Relaxed point defects in MgZn4Te5 (I-4)

Each is one defect in a periodic cell, named by the atoms that it adds and removes. Nearby atoms may have rearranged, and its site needn't be the most stable one. Unless it was free, the lattice is the bulk crystal's, which may come from another functional.

One Te vacancy (Mg5Te24Zn20, charge +2), relaxed in r2SCAN+rVV10:
49
Lattice="0 9.7226 0 -9.7226 0 0 -4.8613 4.8613 15.3982" pbc="T T T"
Zn -3.941 1.904 0.01
Zn -5.785 7.824 -0.001
Mg -9.723 9.72 0.013
Te -5.888 2.844 1.499
Te -3.84 6.876 1.494
Te -2.017 1.012 1.576
Te -7.707 8.703 1.575
Mg -4.855 4.856 3.06
Zn -2.95 8.794 3.075
Zn -6.765 10.642 3.074
Zn -1.19 2.488 3.497
Zn -8.532 7.216 3.488
Te -8.657 2.002 4.569
Te -10.782 7.713 4.57
Te -4.858 9.721 4.631
Te -6.808 5.837 4.749
Te -2.91 3.877 4.752
Zn -7.832 3.895 6.226
Zn -11.612 5.824 6.228
Zn -5.795 7.819 6.215
Mg -9.719 9.72 6.208
Zn -3.921 11.623 6.219
Te -5.895 2.847 7.644
Te -3.826 6.868 7.646
Te -9.722 4.858 7.729
Te -7.71 8.702 7.775
Te -11.731 10.732 7.775
Zn -10.683 2.926 9.239
Mg -4.861 4.857 9.23
Zn -8.749 6.783 9.241
Zn -12.637 8.743 9.24
Zn -6.793 10.689 9.236
Te -10.73 7.697 10.712
Te -4.855 9.724 10.741
Te -8.701 11.741 10.708
Te -12.575 3.827 10.818
Te -6.858 5.896 10.828
Zn -5.819 7.837 12.244
Zn -3.896 11.621 12.242
Zn -7.814 3.94 12.26
Zn -11.629 5.783 12.259
Mg -9.715 9.721 12.269
Te -13.606 6.807 13.723
Te -5.84 12.637 13.722
Te -9.719 4.865 13.848
Te -7.71 8.658 13.915
Te -11.728 10.787 13.905
Zn -12.234 8.535 14.978
Zn -7.204 10.91 14.986

One Te vacancy (Mg5Te24Zn20, charge -2), relaxed in r2SCAN+rVV10:
49
Lattice="0 9.7226 0 -9.7226 0 0 -4.8613 4.8613 15.3982" pbc="T T T"
Zn -1.886 5.295 0.535
Zn -7.918 4.807 1.033
Te -5.897 2.919 1.449
Te -3.91 6.862 1.456
Te -2.001 1.062 1.575
Te -7.719 8.769 1.61
Zn -1.321 3.66 2.27
Zn -8.597 6.439 2.705
Zn -2.903 8.735 3.009
Zn -6.781 1.056 3.089
Mg -4.861 4.861 3.142
Te -8.824 2.148 4.341
Te -10.594 7.589 4.326
Te -2.779 3.837 4.639
Te -4.824 9.716 4.597
Te -6.859 5.894 4.746
Mg -9.649 9.732 5.911
Zn -7.804 3.812 6.081
Zn -11.571 5.839 6.061
Zn -3.832 11.63 6.119
Zn -5.793 7.819 6.174
Te -5.859 2.799 7.605
Te -3.776 6.856 7.608
Te -9.703 4.83 7.692
Te -7.747 8.701 7.736
Te -11.637 10.685 7.7
Zn -10.684 2.92 9.243
Mg -4.837 4.827 9.2
Zn -12.629 8.761 9.23
Zn -6.772 10.643 9.241
Zn -8.733 6.733 9.255
Te -10.729 7.688 10.721
Te -8.71 11.689 10.743
Te -4.849 9.686 10.784
Te -12.6 3.797 10.87
Te -6.836 5.786 10.862
Zn -11.748 5.842 12.368
Zn -5.751 7.7 12.365
Mg -9.777 9.704 12.397
Zn -3.947 11.618 12.431
Zn -7.724 13.505 12.434
Te -9.737 4.842 13.81
Te -13.532 6.957 13.913
Te -7.717 8.663 13.882
Te -11.795 10.677 14.028
Te -5.915 12.35 14.007
Mg -4.876 4.853 15.322
Zn -8.777 6.747 15.363
Zn -10.748 12.7 15.359

One Te vacancy (Mg5Te24Zn20, charge +1, atomic moments summing to 0.4 μB), loosely relaxed in r2SCAN+rVV10:
49
Lattice="0 9.7226 0 -9.7226 0 0 -4.8613 4.8613 15.3982" pbc="T T T"
Zn -8.052 3.975 0.158
Te -5.949 2.873 1.436
Te -2.021 1.012 1.549
Te -3.847 6.873 1.474
Te -7.69 8.727 1.568
Mg -4.841 4.808 3.024
Zn -6.703 0.967 3.054
Zn -2.925 8.775 3.057
Zn -1.056 2.641 3.29
Zn -8.541 7.076 3.336
Te -8.638 2.005 4.55
Te -10.743 7.67 4.528
Te -4.831 9.706 4.619
Te -2.846 3.861 4.689
Te -6.788 5.824 4.719
Zn -7.806 3.893 6.213
Zn -11.606 5.805 6.204
Zn -5.798 7.813 6.19
Mg -9.713 9.709 6.157
Zn -3.88 11.619 6.173
Te -5.859 2.843 7.624
Te -3.823 6.857 7.63
Te -9.706 4.851 7.724
Te -7.706 8.707 7.76
Te -11.71 10.726 7.763
Zn -10.684 2.931 9.249
Mg -4.843 4.844 9.236
Zn -8.739 6.784 9.243
Zn -2.918 8.742 9.235
Zn -6.769 10.686 9.235
Te -10.723 7.707 10.706
Te -8.708 11.71 10.709
Te -6.848 5.879 10.824
Te -4.847 9.711 10.754
Te -12.568 3.834 10.852
Zn -7.809 3.914 12.261
Zn -11.649 5.833 12.308
Zn -5.773 7.786 12.285
Mg -9.76 9.718 12.333
Zn -13.57 11.595 12.296
Te -5.834 12.615 13.73
Te -9.714 4.859 13.833
Te -13.553 6.906 13.808
Te -7.703 8.649 13.903
Te -11.77 10.694 13.985
Zn -7.101 10.844 15.067
Zn -10.683 12.657 15.337
Mg -14.569 4.884 15.363
Zn -8.839 6.784 15.397

One Te vacancy (Mg5Te24Zn20, charge -3, atomic moments summing to 0.5 μB), loosely relaxed in r2SCAN+rVV10:
49
Lattice="0 9.7226 0 -9.7226 0 0 -4.8613 4.8613 15.3982" pbc="T T T"
Zn -1.787 5.37 0.521
Te -5.932 2.937 1.438
Zn -8.304 4.595 1.35
Te -3.923 6.871 1.452
Te -2.012 1.041 1.564
Te -7.721 8.839 1.61
Zn -0.84 3.576 2.003
Zn -8.56 6.571 2.74
Zn -2.899 8.724 3.007
Zn -6.723 1.082 3.093
Mg -4.837 4.844 3.107
Te -8.761 2.111 4.412
Te -10.593 7.63 4.372
Te -2.679 3.837 4.512
Te -4.8 9.723 4.612
Te -6.808 5.909 4.758
Zn -3.786 1.988 6.038
Zn -11.601 5.814 6.018
Mg -9.642 9.736 5.962
Zn -7.79 3.848 6.099
Zn -5.761 7.823 6.186
Te -5.822 2.824 7.587
Te -3.761 6.846 7.622
Te -9.717 4.852 7.688
Te -7.721 8.716 7.749
Te -11.657 10.708 7.694
Zn -10.67 2.919 9.233
Mg -4.837 4.831 9.211
Zn -8.756 6.768 9.246
Zn -12.626 8.766 9.228
Zn -6.764 10.685 9.239
Te -10.739 7.703 10.738
Te -8.734 11.661 10.75
Te -6.869 5.789 10.835
Te -4.86 9.676 10.773
Te -12.604 3.759 10.852
Zn -11.768 5.808 12.338
Zn -5.81 7.704 12.362
Zn -13.648 11.579 12.445
Zn -7.766 13.519 12.407
Mg -9.859 9.723 12.475
Te -9.771 4.825 13.817
Te -13.565 6.913 13.854
Te -7.757 8.66 13.882
Te -5.944 12.366 13.947
Te -11.897 10.609 14.136
Mg -4.911 4.836 15.309
Zn -8.807 6.748 15.389
Zn -10.791 12.656 15.378

One Mg vacancy (Mg4Te25Zn20, charge -2), relaxed in r2SCAN+rVV10:
49
Lattice="0 9.7226 0 -9.7226 0 0 -4.8613 4.8613 15.3982" pbc="T T T"
Zn -3.817 1.861 0.077
Zn -5.903 7.849 0.076
Te -1.837 0.923 1.477
Te -5.871 2.844 1.451
Te -9.722 4.86 1.521
Te -3.849 6.881 1.459
Te -7.887 8.796 1.465
Zn -1.007 2.87 2.968
Mg -4.859 4.858 3.034
Zn -8.708 6.854 2.965
Zn -2.906 8.841 2.994
Zn -6.811 10.604 2.976
Te -8.712 2.002 4.514
Te -10.726 7.718 4.517
Te -4.864 9.725 4.588
Te -2.85 3.836 4.663
Te -6.872 5.883 4.658
Zn -7.814 3.889 6.114
Zn -11.635 5.838 6.117
Zn -5.828 7.811 6.132
Mg -9.719 9.723 6.122
Zn -3.896 11.634 6.141
Te -5.879 2.858 7.627
Te -3.852 6.858 7.626
Te -9.726 4.857 7.695
Te -7.722 8.705 7.766
Te -11.721 10.731 7.769
Zn -10.689 2.944 9.276
Mg -4.861 4.856 9.271
Zn -8.744 6.765 9.272
Zn -2.945 8.748 9.254
Zn -6.769 10.683 9.259
Te -10.744 7.7 10.731
Te -8.698 11.726 10.736
Te -4.859 9.713 10.807
Te -12.576 3.848 10.875
Te -6.865 5.865 10.881
Zn -11.718 5.872 12.428
Zn -5.742 7.767 12.415
Mg -9.72 9.712 12.359
Zn -3.98 11.672 12.405
Zn -7.727 13.566 12.423
Te -9.723 4.855 13.869
Te -13.664 6.688 13.933
Te -7.705 8.706 13.946
Te -11.738 10.727 13.938
Te -5.786 12.739 13.924
Zn -12.715 8.676 15.311
Zn -6.733 10.763 15.321

One Mg vacancy (Mg4Te25Zn20, charge -1, atomic moments summing to 0.7 μB), relaxed in r2SCAN+rVV10:
49
Lattice="0 9.7226 0 -9.7226 0 0 -4.8613 4.8613 15.3982" pbc="T T T"
Zn -5.899 7.838 0.015
Zn -3.802 1.861 0.063
Te -5.853 2.843 1.442
Te -1.811 0.915 1.494
Te -9.728 4.851 1.519
Te -3.864 6.895 1.453
Te -7.861 8.778 1.496
Zn -1.013 2.878 2.986
Mg -4.866 4.868 3.035
Zn -8.762 6.831 2.988
Zn -2.912 8.84 3
Zn -6.822 10.657 2.992
Te -8.718 2.01 4.526
Te -10.749 7.715 4.532
Te -4.877 9.722 4.577
Te -2.858 3.839 4.662
Te -6.882 5.895 4.65
Zn -7.814 3.898 6.119
Zn -11.643 5.825 6.134
Zn -5.838 7.814 6.139
Mg -9.723 9.723 6.134
Zn -3.903 11.638 6.139
Te -5.878 2.857 7.623
Te -3.856 6.86 7.622
Te -9.721 4.856 7.703
Te -7.722 8.702 7.774
Te -11.727 10.73 7.771
Zn -2.951 8.747 9.249
Zn -10.686 2.941 9.275
Mg -4.853 4.852 9.263
Zn -8.742 6.764 9.275
Zn -6.767 10.682 9.251
Te -10.741 7.699 10.728
Te -8.681 11.726 10.743
Te -4.858 9.708 10.814
Te -12.571 3.84 10.878
Te -6.846 5.865 10.885
Mg -9.713 9.711 12.345
Zn -11.729 5.876 12.398
Zn -5.739 7.765 12.409
Zn -3.987 11.67 12.391
Zn -7.715 13.577 12.405
Te -9.71 4.861 13.863
Te -11.739 10.718 13.928
Te -5.768 12.738 13.943
Te -13.65 6.673 13.952
Te -7.691 8.701 13.951
Zn -12.716 8.679 15.301
Zn -6.739 10.766 15.314

One Zn vacancy (Mg5Te25Zn19, charge -2), relaxed in r2SCAN+rVV10:
49
Lattice="0 9.7226 0 -9.7226 0 0 -4.8613 4.8613 15.3982" pbc="T T T"
Zn -3.933 1.95 0.087
Zn -1.863 5.786 0.073
Te -5.978 2.895 1.365
Te -9.62 4.807 1.456
Te -3.866 6.865 1.456
Te -1.971 1.01 1.606
Te -7.719 8.719 1.6
Zn -6.712 1.032 2.985
Zn -10.674 3.035 3.017
Mg -4.895 4.782 2.994
Zn -8.814 6.732 2.989
Zn -2.937 8.748 3.04
Te -8.705 2.004 4.521
Te -10.735 7.72 4.552
Te -4.857 9.726 4.609
Te -2.873 3.85 4.68
Te -6.873 5.882 4.656
Zn -7.807 3.895 6.109
Zn -11.654 5.829 6.142
Zn -5.84 7.805 6.135
Mg -9.712 9.739 6.136
Zn -3.89 11.638 6.156
Te -5.884 2.858 7.628
Te -3.862 6.867 7.636
Te -9.726 4.854 7.687
Te -7.721 8.71 7.771
Te -11.723 10.725 7.772
Zn -10.684 2.94 9.255
Mg -4.864 4.853 9.258
Zn -8.773 6.773 9.251
Zn -2.944 8.746 9.27
Zn -6.763 10.69 9.263
Te -10.73 7.72 10.731
Te -8.714 11.714 10.729
Te -12.576 3.839 10.848
Te -6.876 5.87 10.849
Te -4.859 9.722 10.802
Zn -11.727 5.843 12.372
Zn -5.767 7.748 12.393
Mg -9.791 9.762 12.42
Zn -13.522 11.615 12.4
Zn -7.81 13.616 12.358
Te -5.869 12.564 13.8
Te -9.727 4.887 13.863
Te -13.511 6.977 13.854
Te -7.714 8.703 13.934
Te -11.789 10.634 14.045
Mg -14.535 4.917 15.316
Zn -10.727 12.629 15.311

One Zn vacancy (Mg5Te25Zn19, charge -1, atomic moments summing to 0.6 μB), relaxed in r2SCAN+rVV10:
49
Lattice="0 9.7226 0 -9.7226 0 0 -4.8613 4.8613 15.3982" pbc="T T T"
Zn -3.938 1.939 0.034
Zn -1.855 5.795 0.056
Te -5.983 2.864 1.384
Te -3.857 6.87 1.441
Te -9.609 4.804 1.478
Te -2.001 1.023 1.602
Te -7.724 8.704 1.601
Zn -6.764 1.002 3.013
Zn -0.959 3.026 3.025
Mg -4.912 4.824 2.995
Zn -8.814 6.735 3.014
Zn -2.947 8.751 3.04
Te -8.722 2.003 4.535
Te -10.745 7.725 4.548
Te -4.861 9.731 4.605
Te -2.884 3.852 4.666
Te -6.879 5.88 4.668
Zn -7.81 3.893 6.123
Zn -11.655 5.83 6.137
Zn -5.842 7.81 6.138
Mg -9.716 9.729 6.15
Zn -3.891 11.642 6.156
Te -5.878 2.854 7.629
Te -3.856 6.868 7.626
Te -9.725 4.854 7.692
Te -7.713 8.707 7.778
Te -11.725 10.729 7.771
Zn -10.685 2.942 9.254
Mg -4.856 4.855 9.251
Zn -8.765 6.773 9.253
Zn -2.938 8.742 9.256
Zn -6.762 10.69 9.258
Te -10.723 7.717 10.732
Te -8.707 11.714 10.726
Te -4.843 9.724 10.803
Te -12.571 3.838 10.855
Te -6.85 5.885 10.863
Zn -7.794 3.896 12.326
Zn -11.724 5.844 12.362
Zn -5.756 7.777 12.39
Mg -9.798 9.769 12.405
Zn -13.516 11.615 12.393
Te -9.718 4.87 13.849
Te -5.859 12.561 13.8
Te -13.48 6.981 13.885
Te -7.705 8.71 13.938
Te -11.792 10.612 14.061
Mg -14.547 4.918 15.323
Zn -10.743 12.628 15.292

One interstitial Te atom (Mg5Te26Zn20, charge -2), loosely relaxed in r2SCAN+rVV10:
51
Lattice="0 9.7226 0 -9.7226 0 0 -4.8613 4.8613 15.3982" pbc="T T T"
Zn -5.774 7.773 0.044
Zn -3.892 1.915 0.065
Zn -1.923 5.822 0.062
Te -1.938 0.745 1.39
Te -9.545 4.916 1.374
Te -5.794 2.946 1.544
Te -3.897 6.73 1.562
Te -7.654 8.693 1.638
Zn -10.142 2.619 2.509
Zn -8.8 6.791 3.124
Zn -2.98 8.692 3.068
Zn -6.609 10.673 3.062
Mg -4.7 4.761 3.498
Te -2.278 3.421 3.94
Te -8.558 1.916 4.487
Te -10.815 7.659 4.554
Te -4.795 9.737 4.661
Te -6.981 5.944 4.751
Zn -11.482 5.356 5.676
Zn -3.778 2.107 5.974
Mg -9.838 9.754 6.108
Zn -7.791 3.837 6.246
Zn -5.877 7.9 6.334
Te -4.12 4.63 6.35
Te -9.788 4.874 7.652
Te -11.743 10.896 7.748
Te -7.943 8.706 7.804
Te -6.204 2.567 7.889
Te -3.968 7.382 8.003
Mg -5.025 4.941 8.976
Zn -10.807 3.077 9.237
Zn -8.907 6.774 9.236
Zn -3.08 9.213 9.439
Zn -7.175 10.588 9.457
Te -10.842 7.801 10.72
Te -12.766 3.964 10.778
Te -6.948 5.895 10.824
Te -8.968 11.816 10.876
Te -5.074 9.871 10.964
Zn -7.874 3.977 12.346
Zn -11.699 5.851 12.261
Zn -5.859 7.781 12.334
Zn -3.968 11.779 12.342
Mg -9.728 9.672 12.373
Te -13.556 6.907 13.803
Te -5.965 12.595 13.81
Te -9.801 4.908 13.896
Te -11.718 10.825 13.852
Te -7.719 8.697 13.986
Zn -12.489 8.813 15.313
Mg -14.425 14.491 15.304

One interstitial Te atom (Mg5Te26Zn20, charge -1, atomic moments summing to 0.6 μB), loosely relaxed in r2SCAN+rVV10:
51
Lattice="0 9.7226 0 -9.7226 0 0 -4.8613 4.8613 15.3982" pbc="T T T"
Zn -3.907 1.912 0.021
Zn -1.956 5.8 0.023
Zn -5.801 7.748 0.023
Te -1.973 0.787 1.416
Te -9.624 4.867 1.384
Te -5.782 2.949 1.538
Te -3.894 6.756 1.54
Te -7.662 8.696 1.601
Zn -10.278 2.648 2.596
Zn -8.777 6.767 3.021
Zn -6.599 10.659 3.021
Zn -2.992 8.692 3.07
Mg -4.697 4.831 3.459
Te -2.394 3.436 4.167
Te -8.568 1.925 4.445
Te -10.752 7.681 4.487
Te -6.983 5.912 4.692
Te -4.789 9.769 4.672
Zn -11.259 5.442 5.718
Mg -9.93 9.825 6.03
Zn -3.916 2.234 6.175
Zn -7.791 3.827 6.154
Zn -6.095 7.998 6.15
Te -3.905 5.059 6.527
Te -6.097 2.612 7.749
Te -9.674 4.817 7.693
Te -8.081 8.78 7.746
Te -11.796 10.879 7.748
Te -4.544 7.472 8.21
Mg -5.006 4.823 9.141
Zn -8.784 6.759 9.231
Zn -10.731 2.995 9.258
Zn -12.613 9.034 9.373
Zn -7.004 10.55 9.354
Te -10.774 7.704 10.701
Te -12.676 3.902 10.81
Te -8.829 11.755 10.807
Te -6.949 5.841 10.909
Te -4.944 9.832 10.9
Zn -11.705 5.828 12.3
Zn -5.839 7.798 12.317
Mg -9.732 9.67 12.325
Zn -7.895 3.921 12.39
Zn -3.954 11.739 12.371
Te -13.567 6.896 13.804
Te -5.955 12.57 13.816
Te -9.814 4.874 13.902
Te -7.727 8.685 13.939
Te -11.714 10.769 13.863
Zn -12.521 8.773 15.342
Mg -14.47 14.502 15.31

Te in place of one Mg atom (Mg4Te26Zn20, charge +2), loosely relaxed in r2SCAN+rVV10:
50
Lattice="0 9.7226 0 -9.7226 0 0 -4.8613 4.8613 15.3982" pbc="T T T"
Zn -7.772 3.946 0.06
Zn -1.951 5.769 0.06
Te -5.863 2.856 1.465
Te -9.724 4.86 1.543
Te -3.851 6.87 1.475
Te -2.148 1.101 1.743
Te -7.564 8.64 1.748
Mg -4.861 4.86 3.092
Zn -2.957 8.68 3.139
Zn -6.73 1.061 3.15
Zn -10.645 3.019 3.164
Zn -8.809 6.716 3.157
Te -8.702 2.009 4.568
Te -10.74 7.715 4.581
Te -4.845 9.729 4.63
Te -2.874 3.836 4.693
Te -6.859 5.886 4.688
Zn -7.812 3.913 6.165
Zn -11.651 5.807 6.166
Zn -5.841 7.819 6.169
Mg -9.718 9.728 6.19
Zn -3.889 11.641 6.194
Te -5.884 2.851 7.616
Te -3.859 6.866 7.603
Te -9.731 4.856 7.696
Te -7.714 8.706 7.781
Te -11.729 10.734 7.78
Zn -10.675 2.938 9.23
Mg -4.86 4.857 9.2
Zn -8.765 6.769 9.224
Zn -2.944 8.732 9.199
Zn -6.766 10.69 9.218
Te -10.739 7.721 10.694
Te -8.697 11.719 10.698
Te -12.579 3.846 10.824
Te -6.864 5.872 10.824
Te -4.847 9.71 10.762
Zn -7.861 3.931 12.238
Zn -11.555 5.782 12.23
Zn -5.911 7.834 12.246
Zn -13.536 11.609 12.247
Mg -9.725 9.724 12.292
Te -13.494 7.008 13.661
Te -5.95 12.409 13.652
Te -9.714 4.857 13.856
Te -7.718 8.715 13.916
Te -11.729 10.728 13.924
Zn -8.796 6.807 15.338
Zn -10.639 12.634 15.342
Te -14.566 4.86 15.393

Te in place of one Mg atom (Mg4Te26Zn20, charge +1, atomic moments summing to 0.6 μB), loosely relaxed in r2SCAN+rVV10:
50
Lattice="0 9.7226 0 -9.7226 0 0 -4.8613 4.8613 15.3982" pbc="T T T"
Te -9.489 0.431 0.339
Te -5.919 2.829 1.444
Te -9.736 4.805 1.525
Te -3.838 6.817 1.457
Te -2.282 1.079 1.781
Te -7.495 8.534 1.776
Zn -0.994 2.969 3.148
Mg -4.883 4.823 3.064
Zn -8.81 6.65 3.143
Zn -3.006 8.632 3.144
Zn -6.729 10.699 3.129
Te -8.715 1.987 4.528
Te -10.737 7.699 4.561
Te -2.892 3.858 4.714
Te -6.86 5.847 4.697
Te -4.845 9.722 4.668
Zn -7.819 3.872 6.153
Zn -11.662 5.824 6.17
Zn -5.85 7.801 6.164
Mg -9.722 9.719 6.162
Zn -3.879 11.643 6.205
Te -5.89 2.842 7.615
Te -3.865 6.874 7.622
Te -9.736 4.842 7.676
Te -7.72 8.705 7.762
Te -11.717 10.724 7.778
Zn -10.673 2.934 9.231
Mg -4.87 4.853 9.202
Zn -8.75 6.754 9.191
Zn -2.96 8.747 9.226
Zn -6.78 10.689 9.22
Te -10.714 7.721 10.658
Te -8.697 11.726 10.703
Te -12.59 3.827 10.807
Te -6.88 5.853 10.816
Te -4.862 9.749 10.761
Zn -11.551 5.774 12.188
Zn -5.924 7.841 12.213
Zn -7.791 3.885 12.3
Mg -9.718 9.716 12.288
Zn -3.893 11.656 12.313
Te -13.466 7.054 13.541
Te -9.716 4.853 13.831
Te -5.878 12.561 13.775
Te -7.711 8.719 13.917
Te -11.72 10.749 13.897
Zn -8.828 6.81 15.323
Zn -10.609 12.625 15.328
Zn -12.655 8.804 15.377
Zn -6.748 10.686 15.395

Mg in place of one Te atom (Mg6Te24Zn20, charge +4), relaxed in r2SCAN+rVV10:
50
Lattice="0 9.7226 0 -9.7226 0 0 -4.8613 4.8613 15.3982" pbc="T T T"
Te -5.869 2.805 1.417
Te -2.002 0.984 1.523
Te -3.822 6.842 1.461
Te -7.66 8.691 1.534
Mg -5.019 4.801 3.023
Zn -6.747 10.657 3.004
Mg -1.894 5.776 3.065
Zn -2.965 8.857 3.061
Zn -1.174 2.385 3.463
Zn -8.396 7.283 3.504
Te -8.624 2.026 4.508
Te -10.709 7.785 4.622
Te -4.882 9.696 4.588
Te -2.902 3.864 4.714
Te -6.8 5.831 4.795
Zn -7.825 3.867 6.23
Zn -5.749 7.808 6.226
Mg -9.561 9.873 6.314
Zn -3.995 11.413 6.332
Zn -11.579 5.816 6.358
Te -5.871 2.858 7.626
Te -9.677 4.822 7.747
Te -3.802 6.874 7.652
Te -7.641 8.676 7.782
Te -11.694 10.721 7.761
Mg -4.817 4.848 9.23
Zn -8.724 6.775 9.243
Zn -6.749 10.684 9.232
Zn -12.599 8.737 9.25
Zn -10.669 12.637 9.263
Te -10.696 7.684 10.69
Te -4.82 9.715 10.715
Te -8.664 11.72 10.673
Te -12.548 3.817 10.808
Te -6.829 5.878 10.79
Zn -7.757 3.909 12.195
Zn -11.599 5.773 12.228
Zn -5.779 7.811 12.186
Mg -9.647 9.694 12.228
Zn -3.859 11.602 12.201
Te -13.577 6.786 13.674
Te -5.792 12.632 13.685
Te -9.655 4.849 13.79
Te -11.682 10.745 13.841
Te -7.656 8.618 13.884
Zn -12.223 8.514 14.917
Zn -7.163 10.886 14.855
Zn -10.734 12.72 15.213
Zn -8.775 6.747 15.344
Mg -14.544 4.858 15.36

Mg in place of one Te atom (Mg6Te24Zn20, charge -2), relaxed in r2SCAN+rVV10:
50
Lattice="0 9.7226 0 -9.7226 0 0 -4.8613 4.8613 15.3982" pbc="T T T"
Zn -3.891 1.919 0.134
Zn -8.892 5.337 0.532
Te -5.936 2.946 1.381
Te -3.694 6.73 1.397
Te -1.954 0.937 1.632
Te -7.578 8.76 1.638
Mg -1.046 5.519 2.34
Zn -8.065 6.247 2.613
Zn -10.554 3.072 2.863
Zn -6.625 1.073 3.014
Mg -4.734 4.712 3.069
Zn -2.92 8.665 3.052
Te -10.639 7.541 4.426
Te -8.675 1.952 4.488
Te -4.812 9.688 4.62
Te -2.845 3.677 4.8
Te -6.679 5.787 4.78
Mg -9.709 9.657 6.028
Zn -7.812 3.805 6.116
Zn -1.957 5.767 6.105
Zn -5.8 7.821 6.177
Zn -3.951 11.573 6.27
Te -3.819 6.863 7.647
Te -5.948 2.778 7.711
Te -9.72 4.831 7.665
Te -7.748 8.696 7.748
Te -11.681 10.655 7.755
Zn -10.673 2.908 9.21
Mg -4.853 4.824 9.204
Zn -8.788 6.763 9.213
Zn -2.941 8.739 9.283
Zn -6.835 10.629 9.326
Te -10.749 7.677 10.737
Te -12.549 3.86 10.809
Te -6.867 5.878 10.758
Te -4.873 9.69 10.818
Te -8.788 11.671 10.78
Zn -7.854 3.956 12.244
Zn -13.607 11.691 12.31
Zn -11.755 5.85 12.415
Zn -5.788 7.687 12.377
Mg -9.856 9.683 12.429
Te -5.911 12.696 13.655
Te -9.708 4.903 13.849
Te -13.548 6.999 13.92
Te -7.766 8.637 13.86
Te -11.86 10.733 14.039
Zn -6.294 10.449 15.06
Zn -10.645 12.687 15.348
Mg -14.498 4.863 15.368

Mg in place of one Te atom (Mg6Te24Zn20, charge -4), loosely relaxed in r2SCAN+rVV10:
50
Lattice="0 9.7226 0 -9.7226 0 0 -4.8613 4.8613 15.3982" pbc="T T T"
Mg -0.1 9.62 0.015
Zn -3.806 1.804 0.073
Zn -5.917 7.846 0.056
Zn -1.791 5.258 0.576
Mg -8.947 5.844 0.601
Zn -8.555 3.238 0.899
Te -5.814 2.836 1.434
Te -3.934 6.834 1.452
Te -1.929 1.069 1.7
Te -7.804 8.672 1.712
Zn -10.231 4.201 2.408
Zn -2.951 8.752 2.955
Zn -6.767 1.017 3.085
Mg -4.84 4.815 3.114
Zn -9.028 6.207 3.207
Te -8.748 2.086 4.476
Te -2.744 3.816 4.611
Te -10.784 7.778 4.599
Te -4.842 9.732 4.634
Te -6.812 5.871 4.782
Zn -3.899 2.03 6.104
Zn -7.792 3.833 6.126
Zn -2.002 5.824 6.079
Mg -9.684 9.82 6.075
Zn -5.807 7.828 6.173
Te -5.894 2.829 7.685
Te -9.76 4.853 7.668
Te -3.85 6.883 7.686
Te -11.733 10.739 7.747
Te -7.748 8.733 7.766
Zn -10.703 2.93 9.22
Mg -4.905 4.869 9.236
Zn -8.797 6.772 9.193
Zn -2.947 8.795 9.251
Zn -6.798 10.677 9.287
Te -10.756 7.714 10.723
Te -8.743 11.73 10.735
Te -12.614 3.834 10.81
Te -6.914 5.894 10.814
Te -4.872 9.712 10.822
Zn -11.675 5.79 12.336
Zn -7.75 3.909 12.36
Zn -5.854 7.768 12.392
Mg -9.745 9.717 12.369
Zn -3.94 11.69 12.394
Te -13.591 6.779 13.797
Te -9.741 4.845 13.858
Te -7.778 8.648 13.923
Te -11.757 10.729 13.933
Te -5.992 12.426 13.859

Mg in place of one Te atom (Mg6Te24Zn20, charge +1, atomic moments summing to 0.4 μB), relaxed in r2SCAN+rVV10:
50
Lattice="0 9.7226 0 -9.7226 0 0 -4.8613 4.8613 15.3982" pbc="T T T"
Mg -9.285 9.273 0.512
Te -5.793 2.895 1.378
Te -3.87 6.883 1.446
Te -9.744 4.855 1.529
Te -1.864 0.921 1.576
Mg -6.641 8.239 2.375
Zn -9.091 7.16 2.692
Zn -1.031 2.94 3.028
Mg -4.899 4.891 3.101
Zn -2.966 8.803 3.067
Zn -6.666 1.368 3.209
Te -8.772 2.017 4.529
Te -7.03 6.013 4.496
Te -10.839 7.729 4.576
Te -4.94 9.703 4.603
Te -2.89 3.84 4.669
Zn -7.858 3.941 6.105
Zn -3.904 1.978 6.218
Zn -1.95 5.803 6.168
Zn -5.92 7.733 6.173
Mg -9.741 9.699 6.172
Te -5.938 2.857 7.603
Te -3.889 6.867 7.602
Te -9.733 4.87 7.699
Te -7.747 8.698 7.795
Te -11.745 10.732 7.775
Mg -4.851 4.836 9.219
Zn -2.974 8.742 9.239
Zn -10.667 2.935 9.266
Zn -8.76 6.762 9.292
Zn -6.774 10.656 9.274
Te -10.775 7.7 10.715
Te -8.675 11.736 10.747
Te -6.825 5.867 10.847
Te -4.86 9.674 10.836
Te -12.575 3.839 10.85
Zn -7.69 3.894 12.333
Zn -11.705 5.848 12.338
Mg -9.731 9.708 12.307
Zn -3.911 11.641 12.318
Zn -5.746 7.705 12.412
Te -9.667 4.907 13.778
Te -7.711 8.674 13.901
Te -11.752 10.721 13.941
Te -5.783 12.622 13.899
Te -13.588 6.644 13.993
Zn -10.6 12.703 15.195
Zn -6.725 10.632 15.304
Zn -8.617 6.703 15.391
Zn -12.722 8.704 15.357
